Relaxed surfaces of Mg23Al30 (R-3)

Miller indices refer to the conventional cell with roughly a = 12.8 Å, c = 21.7 Å. A slab's termination, or an adsorbate's site, needn't be the most stable one. Unless it was free, the lattice is the bulk crystal's, which may come from another functional.

A (10-11) slab with O added as an adsorbate (60 Al, 46 Mg and 1 O atoms), relaxed in RPBE with the first 71 atoms held:
107
Lattice="10.4241 0 0 4.9421 20.254 0 0 0 24.2593" pbc="T T F"
Al 3.69 4.539 6.088
Al 6.199 14.599 6.099
Mg 0.231 0.165 6.203
Mg 8.05 8.69 6.534
Mg 10.511 18.767 6.513
Mg 3.086 7.24 6.733
Mg 5.568 17.29 6.725
Mg 7.695 0.935 7.05
Mg 6.019 6.18 7.126
Al 10.795 8.007 7.097
Mg 8.515 16.28 7.115
Al 13.328 18.208 7.055
Mg 10.223 11.007 7.167
Mg 2.631 2.114 7.336
Mg 11.333 4.827 7.252
Mg 13.836 14.934 7.267
Mg 5.119 12.2 7.408
Al 7.699 19.311 7.38
Al 5.277 9.176 7.458
Al 5.527 3.211 7.612
Al 8.148 3.912 7.615
Al 8.04 13.308 7.631
Al 10.657 14.022 7.608
Al 10.218 2.213 8.324
Al 8.914 6.445 8.347
Al 11.394 16.569 8.332
Al 12.709 12.367 8.372
Al 5.023 0.616 8.478
Al 7.547 10.732 8.563
Al 3.611 4.971 8.803
Al 6.116 15.097 8.809
Mg 12.636 9.568 8.897
Mg 15.011 19.694 9.099
Al 9.629 9.052 9.349
Al 12.072 19.203 9.283
Al 7.009 8.095 9.4
Al 9.471 18.227 9.363
Al 4.323 7.473 9.497
Al 6.778 17.626 9.469
Mg 11.681 6.666 9.92
Mg 14.148 16.765 9.917
Al 1.724 3.422 10.037
Al 9.497 4.357 9.971
Al 4.211 13.577 10.04
Al 11.964 14.471 9.993
Mg 7.531 1.956 10.072
Al 4.426 2.689 10.144
Mg 6.483 5.07 10.148
Mg 10.019 12.064 10.143
Mg 2.518 0.374 10.193
Mg 5.021 10.493 10.22
Al 6.934 12.822 10.171
Mg 8.971 15.202 10.16
Mg 10.345 1.574 11.539
Mg 5.347 0.003 11.616
Mg 8.883 6.997 11.611
Al 10.94 9.378 11.615
Mg 12.848 11.694 11.566
Mg 11.337 17.12 11.6
Al 13.374 19.499 11.588
Al 3.218 8.646 11.722
Mg 7.836 10.111 11.688
Al 5.673 18.744 11.719
Mg 3.685 5.402 11.84
Al 5.869 7.71 11.788
Mg 6.16 15.557 11.842
Al 8.344 17.851 11.766
Al 11.043 4.594 12.263
Al 13.53 14.696 12.29
Al 8.358 3.973 12.359
Al 10.838 14.095 12.397
Al 5.736 3.007 12.42
Al 8.24 13.091 12.47
Mg 5.315 12.634 12.661
Mg 2.721 2.506 12.885
Al 14.194 17.227 12.95
Al 11.758 7.098 12.953
Al 7.815 1.319 13.203
Al 10.359 11.459 13.291
Al 6.451 5.63 13.426
Al 5.144 9.866 13.427
Al 8.897 15.739 13.397
Al 7.603 19.958 13.377
Al 12.277 18.975 14.14
Al 7.212 8.154 14.16
Al 9.839 8.851 14.154
Al 9.655 18.275 14.152
Al 10.088 2.895 14.301
Mg 15.194 20.116 14.347
Mg 4.03 7.241 14.506
Mg 12.739 9.989 14.453
Al 12.616 13.044 14.522
Mg 6.501 17.421 14.468
Mg 5.143 1.045 14.589
Mg 9.343 5.88 14.633
Al 4.567 4.073 14.665
Mg 7.679 11.12 14.705
Al 7.038 14.067 14.734
Mg 11.805 16.002 14.81
Mg 1.856 4.828 15.034
Mg 4.44 15.055 14.993
Mg 7.313 3.375 15.218
Mg 9.759 13.533 15.326
Mg 4.719 11.926 15.556
O 11.603 14.149 15.554
Al 11.675 7.531 15.664
Al 14.144 17.716 15.656

A (10-11) slab with O added as an adsorbate (60 Al, 46 Mg and 1 O atoms), relaxed in RPBE with the first 71 atoms held:
107
Lattice="10.4241 0 0 4.9421 20.254 0 0 0 24.2593" pbc="T T F"
Al 3.69 4.539 6.088
Al 6.199 14.599 6.099
Mg 0.231 0.165 6.203
Mg 8.05 8.69 6.534
Mg 10.511 18.767 6.513
Mg 3.086 7.24 6.733
Mg 5.568 17.29 6.725
Mg 7.695 0.935 7.05
Mg 6.019 6.18 7.126
Al 10.795 8.007 7.097
Mg 8.515 16.28 7.115
Al 13.328 18.208 7.055
Mg 10.223 11.007 7.167
Mg 2.631 2.114 7.336
Mg 11.333 4.827 7.252
Mg 13.836 14.934 7.267
Mg 5.119 12.2 7.408
Al 7.699 19.311 7.38
Al 5.277 9.176 7.458
Al 5.527 3.211 7.612
Al 8.148 3.912 7.615
Al 8.04 13.308 7.631
Al 10.657 14.022 7.608
Al 10.218 2.213 8.324
Al 8.914 6.445 8.347
Al 11.394 16.569 8.332
Al 12.709 12.367 8.372
Al 5.023 0.616 8.478
Al 7.547 10.732 8.563
Al 3.611 4.971 8.803
Al 6.116 15.097 8.809
Mg 12.636 9.568 8.897
Mg 15.011 19.694 9.099
Al 9.629 9.052 9.349
Al 12.072 19.203 9.283
Al 7.009 8.095 9.4
Al 9.471 18.227 9.363
Al 4.323 7.473 9.497
Al 6.778 17.626 9.469
Mg 11.681 6.666 9.92
Mg 14.148 16.765 9.917
Al 1.724 3.422 10.037
Al 9.497 4.357 9.971
Al 4.211 13.577 10.04
Al 11.964 14.471 9.993
Mg 7.531 1.956 10.072
Al 4.426 2.689 10.144
Mg 6.483 5.07 10.148
Mg 10.019 12.064 10.143
Mg 2.518 0.374 10.193
Mg 5.021 10.493 10.22
Al 6.934 12.822 10.171
Mg 8.971 15.202 10.16
Mg 10.345 1.574 11.539
Mg 5.347 0.003 11.616
Mg 8.883 6.997 11.611
Al 10.94 9.378 11.615
Mg 12.848 11.694 11.566
Mg 11.337 17.12 11.6
Al 13.374 19.499 11.588
Al 3.218 8.646 11.722
Mg 7.836 10.111 11.688
Al 5.673 18.744 11.719
Mg 3.685 5.402 11.84
Al 5.869 7.71 11.788
Mg 6.16 15.557 11.842
Al 8.344 17.851 11.766
Al 11.043 4.594 12.263
Al 13.53 14.696 12.29
Al 8.358 3.973 12.359
Al 10.838 14.095 12.397
Al 5.741 3.019 12.392
Al 8.234 13.119 12.481
Mg 5.301 12.629 12.666
Mg 2.74 2.502 12.861
Al 11.763 7.095 12.954
Al 14.199 17.231 12.952
Al 7.831 1.329 13.15
Al 10.339 11.456 13.272
Al 6.437 5.625 13.447
Al 5.138 9.852 13.437
Al 8.917 15.763 13.44
Al 7.622 19.959 13.396
Al 12.286 19.023 14.137
Al 7.211 8.165 14.157
Al 9.832 8.856 14.151
Al 9.668 18.314 14.152
Al 10.079 2.882 14.296
Mg 15.209 20.118 14.345
Mg 12.73 9.952 14.425
Al 12.612 13.01 14.39
Mg 4.04 7.226 14.525
Mg 6.482 17.392 14.477
Mg 9.339 5.88 14.628
Mg 11.798 16.044 14.644
Mg 5.223 1.071 14.699
Mg 7.67 11.135 14.703
Al 6.984 14.109 14.711
Al 4.587 4.007 14.761
Mg 1.88 4.831 15.005
Mg 4.325 15.027 15.036
Mg 9.806 13.561 15.24
Mg 7.377 3.347 15.253
Mg 4.712 11.908 15.563
O 5.537 2.785 15.713
Al 11.664 7.523 15.665
Al 14.119 17.72 15.656

A (10-11) slab with O added as an adsorbate (60 Al, 46 Mg and 1 O atoms), relaxed in RPBE with the first 71 atoms held:
107
Lattice="10.4241 0 0 4.9421 20.254 0 0 0 24.2593" pbc="T T F"
Al 3.69 4.539 6.088
Al 6.199 14.599 6.099
Mg 0.231 0.165 6.203
Mg 8.05 8.69 6.534
Mg 10.511 18.767 6.513
Mg 3.086 7.24 6.733
Mg 5.568 17.29 6.725
Mg 7.695 0.935 7.05
Mg 6.019 6.18 7.126
Al 10.795 8.007 7.097
Mg 8.515 16.28 7.115
Al 13.328 18.208 7.055
Mg 10.223 11.007 7.167
Mg 2.631 2.114 7.336
Mg 11.333 4.827 7.252
Mg 13.836 14.934 7.267
Mg 5.119 12.2 7.408
Al 7.699 19.311 7.38
Al 5.277 9.176 7.458
Al 5.527 3.211 7.612
Al 8.148 3.912 7.615
Al 8.04 13.308 7.631
Al 10.657 14.022 7.608
Al 10.218 2.213 8.324
Al 8.914 6.445 8.347
Al 11.394 16.569 8.332
Al 12.709 12.367 8.372
Al 5.023 0.616 8.478
Al 7.547 10.732 8.563
Al 3.611 4.971 8.803
Al 6.116 15.097 8.809
Mg 12.636 9.568 8.897
Mg 15.011 19.694 9.099
Al 9.629 9.052 9.349
Al 12.072 19.203 9.283
Al 7.009 8.095 9.4
Al 9.471 18.227 9.363
Al 4.323 7.473 9.497
Al 6.778 17.626 9.469
Mg 11.681 6.666 9.92
Mg 14.148 16.765 9.917
Al 1.724 3.422 10.037
Al 9.497 4.357 9.971
Al 4.211 13.577 10.04
Al 11.964 14.471 9.993
Mg 7.531 1.956 10.072
Al 4.426 2.689 10.144
Mg 6.483 5.07 10.148
Mg 10.019 12.064 10.143
Mg 2.518 0.374 10.193
Mg 5.021 10.493 10.22
Al 6.934 12.822 10.171
Mg 8.971 15.202 10.16
Mg 10.345 1.574 11.539
Mg 5.347 0.003 11.616
Mg 8.883 6.997 11.611
Al 10.94 9.378 11.615
Mg 12.848 11.694 11.566
Mg 11.337 17.12 11.6
Al 13.374 19.499 11.588
Al 3.218 8.646 11.722
Mg 7.836 10.111 11.688
Al 5.673 18.744 11.719
Mg 3.685 5.402 11.84
Al 5.869 7.71 11.788
Mg 6.16 15.557 11.842
Al 8.344 17.851 11.766
Al 11.043 4.594 12.263
Al 13.53 14.696 12.29
Al 8.358 3.973 12.359
Al 10.838 14.095 12.397
Al 5.733 3.017 12.417
Al 8.238 13.112 12.489
Mg 5.327 12.622 12.627
Mg 2.721 2.508 12.874
Al 11.763 7.096 12.953
Al 14.192 17.24 12.952
Al 7.812 1.334 13.199
Al 10.353 11.463 13.261
Al 6.45 5.636 13.431
Al 5.174 9.847 13.388
Al 8.898 15.763 13.428
Al 7.603 19.965 13.371
Al 7.247 8.149 14.147
Al 12.27 19.013 14.137
Al 9.872 8.859 14.159
Al 9.651 18.298 14.151
Al 10.087 2.902 14.3
Mg 15.206 20.151 14.349
Mg 4.023 7.26 14.485
Al 12.543 13.087 14.537
Mg 6.495 17.422 14.475
Mg 5.14 1.061 14.591
Mg 9.349 5.882 14.634
Al 4.571 4.076 14.667
Mg 12.744 10.022 14.677
Mg 7.696 11.102 14.713
Al 6.958 14.065 14.732
Mg 11.807 16.027 14.67
Mg 1.86 4.815 15.025
Mg 4.358 15.125 14.984
Mg 7.317 3.383 15.222
Mg 9.753 13.592 15.245
O 13.275 11.758 15.501
Mg 4.803 11.929 15.523
Al 11.681 7.501 15.666
Al 14.128 17.776 15.662

A (10-11) slab with CO added as an adsorbate (60 Al, 1 C, 46 Mg and 1 O atoms), relaxed in RPBE with the first 71 atoms held:
108
Lattice="10.4241 0 0 4.9421 20.254 0 0 0 24.2593" pbc="T T F"
Al 3.69 4.539 6.088
Al 6.199 14.599 6.099
Mg 0.231 0.165 6.203
Mg 8.05 8.69 6.534
Mg 10.511 18.767 6.513
Mg 3.086 7.24 6.733
Mg 5.568 17.29 6.725
Mg 7.695 0.935 7.05
Mg 6.019 6.18 7.126
Al 10.795 8.007 7.097
Mg 8.515 16.28 7.115
Al 13.328 18.208 7.055
Mg 10.223 11.007 7.167
Mg 2.631 2.114 7.336
Mg 11.333 4.827 7.252
Mg 13.836 14.934 7.267
Mg 5.119 12.2 7.408
Al 7.699 19.311 7.38
Al 5.277 9.176 7.458
Al 5.527 3.211 7.612
Al 8.148 3.912 7.615
Al 8.04 13.308 7.631
Al 10.657 14.022 7.608
Al 10.218 2.213 8.324
Al 8.914 6.445 8.347
Al 11.394 16.569 8.332
Al 12.709 12.367 8.372
Al 5.023 0.616 8.478
Al 7.547 10.732 8.563
Al 3.611 4.971 8.803
Al 6.116 15.097 8.809
Mg 12.636 9.568 8.897
Mg 15.011 19.694 9.099
Al 9.629 9.052 9.349
Al 12.072 19.203 9.283
Al 7.009 8.095 9.4
Al 9.471 18.227 9.363
Al 4.323 7.473 9.497
Al 6.778 17.626 9.469
Mg 11.681 6.666 9.92
Mg 14.148 16.765 9.917
Al 1.724 3.422 10.037
Al 9.497 4.357 9.971
Al 4.211 13.577 10.04
Al 11.964 14.471 9.993
Mg 7.531 1.956 10.072
Al 4.426 2.689 10.144
Mg 6.483 5.07 10.148
Mg 10.019 12.064 10.143
Mg 2.518 0.374 10.193
Mg 5.021 10.493 10.22
Al 6.934 12.822 10.171
Mg 8.971 15.202 10.16
Mg 10.345 1.574 11.539
Mg 5.347 0.003 11.616
Mg 8.883 6.997 11.611
Al 10.94 9.378 11.615
Mg 12.848 11.694 11.566
Mg 11.337 17.12 11.6
Al 13.374 19.499 11.588
Al 3.218 8.646 11.722
Mg 7.836 10.111 11.688
Al 5.673 18.744 11.719
Mg 3.685 5.402 11.84
Al 5.869 7.71 11.788
Mg 6.16 15.557 11.842
Al 8.344 17.851 11.766
Al 11.043 4.594 12.263
Al 13.53 14.696 12.29
Al 8.358 3.973 12.359
Al 10.838 14.095 12.397
Al 5.749 2.997 12.416
Al 8.233 13.099 12.488
Mg 5.302 12.723 12.678
Mg 2.728 2.51 12.882
Al 14.197 17.225 12.948
Al 11.771 7.098 12.967
Al 5.073 9.965 13.146
Al 7.829 1.324 13.2
Al 10.29 11.455 13.277
Al 6.454 5.621 13.407
Al 8.922 15.754 13.43
Al 7.602 19.96 13.38
Al 9.668 18.304 14.142
Al 12.285 19.006 14.143
Al 7.252 8.109 14.187
Al 9.847 8.824 14.157
Al 10.109 2.911 14.305
Mg 12.624 9.981 14.343
Al 12.624 13.012 14.411
Mg 15.199 20.12 14.352
Mg 6.476 17.384 14.473
Mg 5.159 1.059 14.596
Mg 9.376 5.873 14.641
Mg 11.805 16.037 14.648
Al 4.602 4.071 14.678
Mg 4.223 7.536 14.713
Al 7.011 14.148 14.699
Mg 7.657 11.083 14.799
C 5.874 9.383 14.942
Mg 1.928 4.881 15.004
Mg 4.33 15.003 15.051
Mg 7.338 3.385 15.219
Mg 9.809 13.554 15.252
Mg 4.683 11.789 15.514
Al 11.753 7.56 15.681
Al 14.122 17.707 15.655
O 6.061 10.359 15.944

A (10-11) slab with CO added as an adsorbate (60 Al, 1 C, 46 Mg and 1 O atoms), relaxed in RPBE with the first 71 atoms held:
108
Lattice="10.4241 0 0 4.9421 20.254 0 0 0 24.2593" pbc="T T F"
Al 3.69 4.539 6.088
Al 6.199 14.599 6.099
Mg 0.231 0.165 6.203
Mg 8.05 8.69 6.534
Mg 10.511 18.767 6.513
Mg 3.086 7.24 6.733
Mg 5.568 17.29 6.725
Mg 7.695 0.935 7.05
Mg 6.019 6.18 7.126
Al 10.795 8.007 7.097
Mg 8.515 16.28 7.115
Al 13.328 18.208 7.055
Mg 10.223 11.007 7.167
Mg 2.631 2.114 7.336
Mg 11.333 4.827 7.252
Mg 13.836 14.934 7.267
Mg 5.119 12.2 7.408
Al 7.699 19.311 7.38
Al 5.277 9.176 7.458
Al 5.527 3.211 7.612
Al 8.148 3.912 7.615
Al 8.04 13.308 7.631
Al 10.657 14.022 7.608
Al 10.218 2.213 8.324
Al 8.914 6.445 8.347
Al 11.394 16.569 8.332
Al 12.709 12.367 8.372
Al 5.023 0.616 8.478
Al 7.547 10.732 8.563
Al 3.611 4.971 8.803
Al 6.116 15.097 8.809
Mg 12.636 9.568 8.897
Mg 15.011 19.694 9.099
Al 9.629 9.052 9.349
Al 12.072 19.203 9.283
Al 7.009 8.095 9.4
Al 9.471 18.227 9.363
Al 4.323 7.473 9.497
Al 6.778 17.626 9.469
Mg 11.681 6.666 9.92
Mg 14.148 16.765 9.917
Al 1.724 3.422 10.037
Al 9.497 4.357 9.971
Al 4.211 13.577 10.04
Al 11.964 14.471 9.993
Mg 7.531 1.956 10.072
Al 4.426 2.689 10.144
Mg 6.483 5.07 10.148
Mg 10.019 12.064 10.143
Mg 2.518 0.374 10.193
Mg 5.021 10.493 10.22
Al 6.934 12.822 10.171
Mg 8.971 15.202 10.16
Mg 10.345 1.574 11.539
Mg 5.347 0.003 11.616
Mg 8.883 6.997 11.611
Al 10.94 9.378 11.615
Mg 12.848 11.694 11.566
Mg 11.337 17.12 11.6
Al 13.374 19.499 11.588
Al 3.218 8.646 11.722
Mg 7.836 10.111 11.688
Al 5.673 18.744 11.719
Mg 3.685 5.402 11.84
Al 5.869 7.71 11.788
Mg 6.16 15.557 11.842
Al 8.344 17.851 11.766
Al 11.043 4.594 12.263
Al 13.53 14.696 12.29
Al 8.358 3.973 12.359
Al 10.838 14.095 12.397
Al 5.736 3.006 12.426
Al 8.232 13.109 12.482
Mg 5.3 12.635 12.666
Mg 2.72 2.503 12.884
Al 11.753 7.098 12.954
Al 14.199 17.225 12.954
Al 7.809 1.324 13.217
Al 10.338 11.454 13.275
Al 6.458 5.644 13.403
Al 5.144 9.863 13.429
Al 8.903 15.746 13.428
Al 7.599 19.946 13.384
Al 9.654 18.277 14.136
Al 12.275 18.986 14.122
Al 7.209 8.163 14.163
Al 9.834 8.859 14.158
Al 10.094 2.894 14.301
Mg 12.732 9.959 14.425
Al 12.61 13.008 14.391
Mg 15.194 20.115 14.353
Mg 4.033 7.239 14.503
Mg 6.475 17.382 14.485
Mg 5.125 1.05 14.6
Mg 9.345 5.89 14.631
Mg 11.796 16.027 14.644
Al 4.57 4.111 14.655
Mg 7.669 11.133 14.709
Al 6.981 14.098 14.715
Mg 1.854 4.827 15.034
Mg 4.324 15.019 15.039
Mg 7.322 3.423 15.213
Mg 9.802 13.555 15.243
Mg 4.715 11.906 15.562
Al 11.671 7.531 15.667
Al 14.112 17.711 15.658
C 5.254 0.417 16.771
O 5.393 0.083 17.861

A (10-11) slab with CO added as an adsorbate (60 Al, 1 C, 46 Mg and 1 O atoms), relaxed in RPBE with the first 71 atoms held:
108
Lattice="10.4241 0 0 4.9421 20.254 0 0 0 24.2593" pbc="T T F"
Al 3.69 4.539 6.088
Al 6.199 14.599 6.099
Mg 0.231 0.165 6.203
Mg 8.05 8.69 6.534
Mg 10.511 18.767 6.513
Mg 3.086 7.24 6.733
Mg 5.568 17.29 6.725
Mg 7.695 0.935 7.05
Mg 6.019 6.18 7.126
Al 10.795 8.007 7.097
Mg 8.515 16.28 7.115
Al 13.328 18.208 7.055
Mg 10.223 11.007 7.167
Mg 2.631 2.114 7.336
Mg 11.333 4.827 7.252
Mg 13.836 14.934 7.267
Mg 5.119 12.2 7.408
Al 7.699 19.311 7.38
Al 5.277 9.176 7.458
Al 5.527 3.211 7.612
Al 8.148 3.912 7.615
Al 8.04 13.308 7.631
Al 10.657 14.022 7.608
Al 10.218 2.213 8.324
Al 8.914 6.445 8.347
Al 11.394 16.569 8.332
Al 12.709 12.367 8.372
Al 5.023 0.616 8.478
Al 7.547 10.732 8.563
Al 3.611 4.971 8.803
Al 6.116 15.097 8.809
Mg 12.636 9.568 8.897
Mg 15.011 19.694 9.099
Al 9.629 9.052 9.349
Al 12.072 19.203 9.283
Al 7.009 8.095 9.4
Al 9.471 18.227 9.363
Al 4.323 7.473 9.497
Al 6.778 17.626 9.469
Mg 11.681 6.666 9.92
Mg 14.148 16.765 9.917
Al 1.724 3.422 10.037
Al 9.497 4.357 9.971
Al 4.211 13.577 10.04
Al 11.964 14.471 9.993
Mg 7.531 1.956 10.072
Al 4.426 2.689 10.144
Mg 6.483 5.07 10.148
Mg 10.019 12.064 10.143
Mg 2.518 0.374 10.193
Mg 5.021 10.493 10.22
Al 6.934 12.822 10.171
Mg 8.971 15.202 10.16
Mg 10.345 1.574 11.539
Mg 5.347 0.003 11.616
Mg 8.883 6.997 11.611
Al 10.94 9.378 11.615
Mg 12.848 11.694 11.566
Mg 11.337 17.12 11.6
Al 13.374 19.499 11.588
Al 3.218 8.646 11.722
Mg 7.836 10.111 11.688
Al 5.673 18.744 11.719
Mg 3.685 5.402 11.84
Al 5.869 7.71 11.788
Mg 6.16 15.557 11.842
Al 8.344 17.851 11.766
Al 11.043 4.594 12.263
Al 13.53 14.696 12.29
Al 8.358 3.973 12.359
Al 10.838 14.095 12.397
Al 5.728 2.925 12.42
Al 8.242 13.106 12.482
Mg 5.301 12.645 12.664
Mg 2.692 2.457 12.871
Al 14.193 17.229 12.949
Al 11.778 7.095 12.962
Al 6.282 5.509 13.19
Al 7.835 1.352 13.262
Al 10.383 11.477 13.281
Al 5.172 9.868 13.419
Al 8.91 15.749 13.43
Al 7.599 19.934 13.382
Al 7.293 8.25 14.146
Al 9.659 18.295 14.144
Al 12.279 19.019 14.137
Al 9.93 8.901 14.183
Al 10.027 2.94 14.318
Mg 12.797 9.96 14.425
Al 12.63 13.018 14.397
Mg 15.213 20.14 14.351
Mg 6.476 17.387 14.482
Mg 5.167 1.03 14.62
Al 4.495 3.907 14.634
Mg 4.215 7.148 14.624
Mg 11.802 16.045 14.648
Mg 7.713 11.154 14.702
Al 6.989 14.099 14.717
Mg 9.401 5.97 14.849
C 6.975 6.406 14.875
Mg 1.858 4.813 15.01
Mg 4.331 15.037 15.04
Mg 7.271 3.696 15.338
Mg 9.821 13.571 15.252
Mg 4.747 11.917 15.555
Al 11.787 7.541 15.673
Al 14.115 17.732 15.655
O 7.591 5.705 15.867

A (10-11) slab (60 Al and 46 Mg atoms), relaxed in RPBE with the first 71 atoms held:
106
Lattice="10.4241 0 0 4.9421 20.254 0 0 0 24.2593" pbc="T T F"
Al 3.69 4.539 6.088
Al 6.199 14.599 6.099
Mg 0.231 0.165 6.203
Mg 8.05 8.69 6.534
Mg 10.511 18.767 6.513
Mg 3.086 7.24 6.733
Mg 5.568 17.29 6.725
Mg 7.695 0.935 7.05
Mg 6.019 6.18 7.126
Al 10.795 8.007 7.097
Mg 8.515 16.28 7.115
Al 13.328 18.208 7.055
Mg 10.223 11.007 7.167
Mg 2.631 2.114 7.336
Mg 11.333 4.827 7.252
Mg 13.836 14.934 7.267
Mg 5.119 12.2 7.408
Al 7.699 19.311 7.38
Al 5.277 9.176 7.458
Al 5.527 3.211 7.612
Al 8.148 3.912 7.615
Al 8.04 13.308 7.631
Al 10.657 14.022 7.608
Al 10.218 2.213 8.324
Al 8.914 6.445 8.347
Al 11.394 16.569 8.332
Al 12.709 12.367 8.372
Al 5.023 0.616 8.478
Al 7.547 10.732 8.563
Al 3.611 4.971 8.803
Al 6.116 15.097 8.809
Mg 12.636 9.568 8.897
Mg 15.011 19.694 9.099
Al 9.629 9.052 9.349
Al 12.072 19.203 9.283
Al 7.009 8.095 9.4
Al 9.471 18.227 9.363
Al 4.323 7.473 9.497
Al 6.778 17.626 9.469
Mg 11.681 6.666 9.92
Mg 14.148 16.765 9.917
Al 1.724 3.422 10.037
Al 9.497 4.357 9.971
Al 4.211 13.577 10.04
Al 11.964 14.471 9.993
Mg 7.531 1.956 10.072
Al 4.426 2.689 10.144
Mg 6.483 5.07 10.148
Mg 10.019 12.064 10.143
Mg 2.518 0.374 10.193
Mg 5.021 10.493 10.22
Al 6.934 12.822 10.171
Mg 8.971 15.202 10.16
Mg 10.345 1.574 11.539
Mg 5.347 0.003 11.616
Mg 8.883 6.997 11.611
Al 10.94 9.378 11.615
Mg 12.848 11.694 11.566
Mg 11.337 17.12 11.6
Al 13.374 19.499 11.588
Al 3.218 8.646 11.722
Mg 7.836 10.111 11.688
Al 5.673 18.744 11.719
Mg 3.685 5.402 11.84
Al 5.869 7.71 11.788
Mg 6.16 15.557 11.842
Al 8.344 17.851 11.766
Al 11.043 4.594 12.263
Al 13.53 14.696 12.29
Al 8.358 3.973 12.359
Al 10.838 14.095 12.397
Al 5.737 3.01 12.417
Al 8.233 13.118 12.481
Mg 5.3 12.636 12.666
Mg 2.721 2.502 12.878
Al 11.755 7.097 12.955
Al 14.195 17.229 12.954
Al 7.818 1.33 13.199
Al 10.335 11.455 13.273
Al 6.452 5.635 13.421
Al 5.143 9.862 13.429
Al 8.908 15.756 13.434
Al 7.594 19.953 13.387
Al 12.273 19.004 14.133
Al 7.212 8.16 14.157
Al 9.836 8.858 14.155
Al 9.651 18.301 14.152
Al 10.089 2.894 14.302
Mg 15.192 20.115 14.35
Mg 12.732 9.96 14.428
Al 12.609 13.012 14.392
Mg 4.028 7.236 14.507
Mg 6.473 17.386 14.483
Mg 5.141 1.055 14.588
Mg 9.342 5.883 14.632
Mg 11.792 16.039 14.646
Al 4.567 4.075 14.663
Mg 7.667 11.137 14.705
Al 6.981 14.108 14.712
Mg 1.855 4.827 15.031
Mg 4.321 15.026 15.04
Mg 7.314 3.382 15.217
Mg 9.801 13.559 15.242
Mg 4.71 11.907 15.561
Al 11.667 7.529 15.669
Al 14.108 17.718 15.661

A (10-11) slab with H added as an adsorbate (60 Al, 1 H and 46 Mg atoms), relaxed in RPBE with the first 71 atoms held:
107
Lattice="10.4241 0 0 4.9421 20.254 0 0 0 24.2593" pbc="T T F"
Al 3.69 4.539 6.088
Al 6.199 14.599 6.099
Mg 0.231 0.165 6.203
Mg 8.05 8.69 6.534
Mg 10.511 18.767 6.513
Mg 3.086 7.24 6.733
Mg 5.568 17.29 6.725
Mg 7.695 0.935 7.05
Mg 6.019 6.18 7.126
Al 10.795 8.007 7.097
Mg 8.515 16.28 7.115
Al 13.328 18.208 7.055
Mg 10.223 11.007 7.167
Mg 2.631 2.114 7.336
Mg 11.333 4.827 7.252
Mg 13.836 14.934 7.267
Mg 5.119 12.2 7.408
Al 7.699 19.311 7.38
Al 5.277 9.176 7.458
Al 5.527 3.211 7.612
Al 8.148 3.912 7.615
Al 8.04 13.308 7.631
Al 10.657 14.022 7.608
Al 10.218 2.213 8.324
Al 8.914 6.445 8.347
Al 11.394 16.569 8.332
Al 12.709 12.367 8.372
Al 5.023 0.616 8.478
Al 7.547 10.732 8.563
Al 3.611 4.971 8.803
Al 6.116 15.097 8.809
Mg 12.636 9.568 8.897
Mg 15.011 19.694 9.099
Al 9.629 9.052 9.349
Al 12.072 19.203 9.283
Al 7.009 8.095 9.4
Al 9.471 18.227 9.363
Al 4.323 7.473 9.497
Al 6.778 17.626 9.469
Mg 11.681 6.666 9.92
Mg 14.148 16.765 9.917
Al 1.724 3.422 10.037
Al 9.497 4.357 9.971
Al 4.211 13.577 10.04
Al 11.964 14.471 9.993
Mg 7.531 1.956 10.072
Al 4.426 2.689 10.144
Mg 6.483 5.07 10.148
Mg 10.019 12.064 10.143
Mg 2.518 0.374 10.193
Mg 5.021 10.493 10.22
Al 6.934 12.822 10.171
Mg 8.971 15.202 10.16
Mg 10.345 1.574 11.539
Mg 5.347 0.003 11.616
Mg 8.883 6.997 11.611
Al 10.94 9.378 11.615
Mg 12.848 11.694 11.566
Mg 11.337 17.12 11.6
Al 13.374 19.499 11.588
Al 3.218 8.646 11.722
Mg 7.836 10.111 11.688
Al 5.673 18.744 11.719
Mg 3.685 5.402 11.84
Al 5.869 7.71 11.788
Mg 6.16 15.557 11.842
Al 8.344 17.851 11.766
Al 11.043 4.594 12.263
Al 13.53 14.696 12.29
Al 8.358 3.973 12.359
Al 10.838 14.095 12.397
Al 5.735 3.009 12.417
Al 8.243 13.103 12.487
Mg 5.314 12.658 12.677
Mg 2.721 2.505 12.876
Al 11.754 7.097 12.958
Al 14.19 17.23 12.953
Al 7.821 1.333 13.198
Al 10.318 11.45 13.306
Al 6.451 5.632 13.422
Al 5.118 9.85 13.35
Al 8.951 15.789 13.391
Al 7.593 19.96 13.384
Al 7.192 8.16 14.143
Al 9.668 18.328 14.148
Al 12.281 19.012 14.138
Al 9.82 8.85 14.157
Al 10.088 2.891 14.299
Mg 12.713 9.942 14.408
Al 12.614 13.002 14.404
Mg 15.192 20.117 14.352
Mg 4.032 7.243 14.509
Mg 6.469 17.396 14.467
Mg 5.142 1.062 14.59
Mg 9.338 5.879 14.63
Al 7.012 14.28 14.617
Mg 11.802 16.045 14.649
Al 4.566 4.076 14.662
Mg 7.617 11.141 14.795
Mg 1.853 4.825 15.033
Mg 4.32 15.013 15.041
Mg 7.312 3.382 15.218
Mg 9.791 13.602 15.232
Mg 4.725 11.833 15.529
Al 11.661 7.525 15.672
Al 14.111 17.714 15.659
H 6.365 11.285 16.25
